Relaxed structures from a DFT study of gaseous TeH; name: tellurium monohydride

They can include metastable forms and fragments. An ion may have rearranged or come apart. Learned potentials proposed many of the starting structures.

The neutral form of TeH (1 H and 1 Te atoms, doublet), relaxed in ωB97X-D3(BJ):
2
pbc="F F F"
Te 0.044 -0.182 -0.804
H -0.044 0.182 0.804

The cation of TeH (1 H and 1 Te atoms, charge +1, triplet), relaxed in ωB97X-D3(BJ):
2
pbc="F F F"
Te 0.043 -0.196 -0.806
H -0.043 0.196 0.806

The anion of TeH (1 H and 1 Te atoms, charge -1, singlet), relaxed in ωB97X-D3(BJ):
2
pbc="F F F"
Te 0.066 -0.185 -0.807
H -0.066 0.185 0.807
